Relaxed surfaces of BaZrGe3O9 (P-6c2)

Miller indices refer to the conventional cell with roughly a = 6.9 Å, c = 10.5 Å. A slab's termination, or an adsorbate's site, needn't be the most stable one. Unless it was free, the lattice is the bulk crystal's, which may come from another functional.

A (10-12) slab (6 Ba, 18 Ge, 54 O and 6 Zr atoms), relaxed in r2SCAN with the first 30 atoms held:
84
Lattice="6.9468 0 0 0 15.9643 0 0 0 29.017" pbc="T T F"
O 2.743 4.973 12.985
O 0.73 12.955 12.985
O 0.994 1.147 13.209
O 2.48 9.129 13.209
O 0.529 6.796 13.319
O 2.945 14.778 13.319
Ge 5.721 6.631 13.463
Ge 4.699 14.613 13.463
Ba 3.473 2.361 13.706
Ba 0 10.343 13.706
O 5.223 0.194 14.04
O 5.197 8.176 14.04
Ge 1.801 5.88 14.118
Ge 1.672 13.862 14.118
O 5.304 5.342 14.587
O 5.116 13.324 14.587
Zr 0 0.85 15.024
O 5.953 2.688 14.977
Zr 3.473 8.832 15.024
O 4.467 10.67 14.977
O 1.114 4.652 15.189
O 2.743 6.879 15.171
O 2.36 12.634 15.189
O 0.73 14.861 15.171
Ge 6.372 4.279 15.514
Ge 4.048 12.262 15.514
O 1.724 1.735 15.808
O 1.75 9.718 15.808
O 6.217 0.438 16.939
O 4.203 8.42 16.939
O 1.694 2.579 8.018
O 1.779 10.561 8.018
Ba 2.464 0.35 8.703
Ba 1.009 8.332 8.703
O 4.59 1.383 9.079
O 5.83 9.365 9.079
Ge 1.184 3.433 9.386
Ge 2.29 11.415 9.386
O 6.387 3.712 9.501
O 4.033 11.694 9.501
O 1.871 5.004 9.803
O 1.602 12.986 9.803
Ge 5.169 2.595 10.103
Ge 5.251 10.577 10.103
O 1.544 2.21 10.733
O 1.929 10.193 10.733
O 2.774 7.53 10.804
O 0.699 15.512 10.804
O 4.059 3.681 10.916
O 6.361 11.663 10.916
Zr 3.337 5.51 11.12
Zr 0.136 13.493 11.12
Ge 0.44 1.108 11.558
O 5.772 1.774 11.599
Ge 3.033 9.09 11.558
O 4.648 9.756 11.599
O 5.078 6.268 11.925
O 5.342 14.25 11.925
O 6.036 4.549 17.223
O 4.384 12.531 17.223
Ge 2.288 1.661 17.43
O 3.994 2.023 17.411
Ge 1.185 9.643 17.43
O 6.426 10.006 17.411
Ba 3.289 6.073 17.592
Ba 0.184 14.055 17.592
O 2.01 0.093 18.18
Ge 5.251 1.107 18.223
O 1.717 3.176 18.175
O 1.463 8.075 18.18
Ge 5.169 9.089 18.223
O 1.756 11.159 18.175
Zr 0.089 3.953 18.827
Zr 3.385 11.935 18.827
O 5.705 7.603 18.996
O 4.715 15.585 18.996
O 6.02 2.297 19.246
O 4.4 10.279 19.246
O 0.76 5.73 19.437
O 2.713 13.712 19.437
Ge 0.458 7.493 19.672
Ge 3.016 15.475 19.672
O 2.631 0.378 21.01
O 0.843 8.36 21.01

A (11-20) slab (6 Ba, 18 Ge, 54 O and 6 Zr atoms), relaxed in r2SCAN with the first 36 atoms held:
84
Lattice="10.4921 0 0 0 12.0322 0 0 0 27.4659" pbc="T T F"
O 7.869 4.348 11.902
Ge 7.869 9.651 11.932
O 6.419 1.853 12.009
O 9.319 1.853 12.009
O 1.173 7.869 11.983
O 4.073 7.869 11.983
Ge 2.623 3.635 12.061
O 2.623 10.365 12.09
Ge 2.623 8.655 12.507
O 7.869 11.281 12.619
O 1.173 0.589 12.739
O 4.073 0.589 12.739
O 1.173 3.574 13.003
O 4.073 3.574 13.003
O 7.869 8.435 13.204
Ge 2.623 11.775 13.158
Zr 0 2.005 13.733
Zr 5.246 2.005 13.733
Ba 0 6.016 13.733
Ba 5.246 6.016 13.733
O 2.623 8.435 14.262
Ge 7.869 11.775 14.308
O 6.419 3.574 14.463
O 9.319 3.574 14.463
O 6.419 0.589 14.727
O 9.319 0.589 14.727
O 2.623 11.281 14.847
Ge 7.869 8.655 14.959
Ge 7.869 3.635 15.405
O 7.869 10.365 15.376
O 1.173 1.853 15.457
O 4.073 1.853 15.457
O 6.419 7.869 15.483
O 9.319 7.869 15.483
Ge 2.623 9.651 15.534
O 2.623 4.348 15.564
O 6.477 8.23 8.625
O 9.262 8.23 8.625
O 7.869 10.918 8.807
Ge 7.869 9.227 8.857
O 1.241 6.404 9.558
O 4.005 6.404 9.558
O 1.19 9.69 9.644
O 4.056 9.69 9.644
O 7.869 1.978 9.716
O 2.623 0.202 9.822
Ge 2.623 10.573 9.99
Ba 5.734 0.145 10.096
Ba 10.004 0.145 10.096
Zr 0.147 7.992 10.115
Zr 5.099 7.992 10.115
O 2.623 3.751 10.271
Ge 2.623 5.611 10.264
O 6.455 9.539 10.961
O 9.283 9.539 10.961
Ge 7.869 5.874 11.155
O 6.367 6.6 11.2
O 9.372 6.6 11.2
Ge 7.869 2.547 11.329
O 2.623 5.518 12.044
O 7.869 5.518 15.422
Ge 2.623 2.547 16.137
Ge 2.623 5.874 16.31
O 1.121 6.6 16.266
O 4.126 6.6 16.266
O 1.209 9.539 16.505
O 4.037 9.539 16.505
O 7.869 3.751 17.195
Ge 7.869 5.611 17.201
Ba 0.488 0.145 17.37
Ba 4.758 0.145 17.37
Zr 5.393 7.992 17.351
Zr 10.345 7.992 17.351
Ge 7.869 10.573 17.476
O 7.869 0.202 17.644
O 2.623 1.978 17.75
O 6.436 9.69 17.822
O 9.302 9.69 17.822
O 6.487 6.404 17.908
O 9.251 6.404 17.908
Ge 2.623 9.227 18.608
O 2.623 10.918 18.659
O 1.23 8.23 18.841
O 4.016 8.23 18.841

A (10-10) slab (4 Ba, 12 Ge, 36 O and 4 Zr atoms), relaxed in r2SCAN with the first 18 atoms held:
56
Lattice="6.9468 0 0 0 10.4921 0 0 0 27.8322" pbc="T T F"
O 4.002 2.623 11.987
O 2.945 7.869 11.987
Ge 2.247 2.623 12.207
Ge 4.699 7.869 12.207
O 6.217 1.173 13.142
O 6.217 4.073 13.142
O 0.73 6.419 13.142
O 0.73 9.319 13.142
Ge 5.274 2.623 13.203
Ge 1.672 7.869 13.203
O 1.831 2.623 13.916
O 5.116 7.869 13.916
O 4.587 2.623 14.832
O 2.36 7.869 14.832
Ge 2.898 2.623 15.326
Ge 4.048 7.869 15.326
Ba 0 0 15.584
Ba 0 5.246 15.584
O 2.199 7.869 8.405
O 1.396 2.623 8.574
O 5.914 7.869 8.685
Ge 0.602 7.869 9.167
Ba 3.398 5.781 9.442
Ba 3.398 9.957 9.442
Ge 0.023 2.623 9.499
O 6.085 1.22 10.019
O 6.085 4.026 10.019
O 0.937 6.444 10.241
O 0.937 9.294 10.241
O 1.69 1.19 11.427
O 1.69 4.056 11.427
Zr 6.937 5.25 11.484
O 5.154 6.379 11.486
O 5.154 9.359 11.486
Zr 6.937 10.488 11.484
O 2.561 1.116 16.152
O 2.561 4.13 16.152
O 4.529 6.631 16.509
O 4.529 9.107 16.509
O 0.487 2.623 17.329
O 1.581 6.377 17.432
O 1.581 9.361 17.432
O 5.068 1.167 17.703
O 5.068 4.079 17.703
Zr 3.313 0.187 17.849
Zr 3.313 5.059 17.849
Ge 1.039 7.869 17.965
Ge 5.847 2.623 18.169
Ge 4.662 7.869 18.158
O 6.396 7.869 18.536
Ge 1.331 2.623 18.968
O 3.947 6.543 19.015
O 3.947 9.195 19.015
O 2.311 1.229 19.185
O 2.311 4.017 19.185
O 6.675 2.623 19.749

A (20-21) slab (8 Ba, 24 Ge, 72 O and 8 Zr atoms), relaxed in r2SCAN with the first 41 atoms held:
112
Lattice="6.9468 0 0 3.4734 21.8296 0 0 0 27.3881" pbc="T T F"
O 5.953 2.095 11.613
O 2.743 13.016 11.591
Ge 8.173 16.923 11.738
Ge 7.522 5.977 11.845
O 5.304 11.409 11.936
Zr 3.473 19.619 11.852
O 5.197 20.788 12.029
O 4.203 15.271 12.237
O 0.994 4.35 12.259
Ge 5.146 16.648 12.695
O 1.724 1.747 12.828
Ba 3.473 8.428 12.816
O 8.061 11.156 12.816
O 4.002 0.197 12.973
O 4.203 18.059 13.037
O 7.94 7.138 13.059
Ge 2.247 0.136 13.184
Zr 6.947 2.832 13.298
Ge 6.372 11.02 13.291
O 8.59 16.452 13.381
O 5.223 4.001 13.475
O 5.953 9.393 13.705
O 9.69 20.314 13.683
Ge 8.748 21.691 14.141
O 5.223 6.79 14.274
Ba 3.473 13.471 14.262
O 5.833 16.199 14.262
O 2.945 5.24 14.418
O 6.217 1.273 14.483
O 5.953 12.181 14.504
Ge 4.699 5.179 14.63
Zr 6.947 7.875 14.743
Ge 7.522 16.063 14.737
O 5.304 21.495 14.827
O 1.724 9.044 14.92
O 0.73 3.527 15.129
O 7.94 14.436 15.151
Ge 1.672 4.905 15.587
O 8.67 11.833 15.72
Ba 3.473 18.514 15.707
O 8.061 21.242 15.708
O 8.744 17.664 8.345
O 5.419 21.727 8.335
O 2.445 8.26 8.35
O 7.145 6.559 8.644
Ba 7.179 15.444 8.692
Ge 1.364 1.395 8.784
O 6.554 1.389 8.931
O 3.909 5.951 8.98
O 4.917 11.108 9.011
O 2.251 13.911 8.986
O 4.339 16.073 9.021
O 1.972 2.926 9.116
Ge 2.033 6.734 9.057
Zr 3.713 9.593 9.237
Ge 3.187 17.38 9.276
Ge 5.51 6.629 9.489
Ba 6.903 20.27 9.84
O 5.016 8.304 9.877
O 5.48 13.625 9.99
O 3.953 0.946 10.1
O 7.481 11.571 10.054
Zr 3.557 14.489 10.207
O 4.085 18.587 10.153
Ge 5.784 11.963 10.29
Ge 5.65 0.908 10.365
O 9.101 16.133 10.513
O 1.953 6.531 10.78
O 2.761 10.171 10.84
O 9.524 21.092 10.803
O 5.906 6.04 11.113
Ba 3.417 3.229 11.205
Ge 8.739 11.633 11.266
O 6.454 16.682 11.454
O 8.533 18.603 11.564
O 7.792 17.434 15.811
O 4.012 10.342 15.93
O 7.692 6.327 15.975
Ge 2.257 10.198 16.101
Ge 6.237 21.345 16.248
O 5.071 4.662 16.285
Zr 6.974 12.954 16.307
O 6.272 8.702 16.503
O 5.314 14.186 16.527
O 2.977 15.779 16.524
O 2.707 1.131 16.917
O 6.071 19.821 17.033
O 3.654 21.318 17.003
Ge 5.288 10.019 17.088
Ba 7.1 2.066 17.22
O 2.347 4.431 17.189
O 6.234 11.397 17.415
Ge 4.536 15.455 17.385
O 5.322 17.015 17.428
Zr 7.094 18.029 17.536
Ge 9.02 20.992 17.48
Ge 3.978 4.968 17.636
O 2.084 9.199 17.592
O 8.713 19.326 17.784
O 4.163 6.69 17.938
O 7.984 13.853 17.855
Ge 8.962 15.247 18.028
O 4.848 0.367 18.524
Ba 6.987 7.305 18.514
Zr 3.437 1.902 18.634
Ge 3.251 8.208 18.556
O 4.693 9.235 18.613
O 8.044 16.621 18.579
O 4.478 3.707 18.723
O 3.603 15.015 18.841
O 1.801 1.995 19.401
O 2.229 7.58 19.734
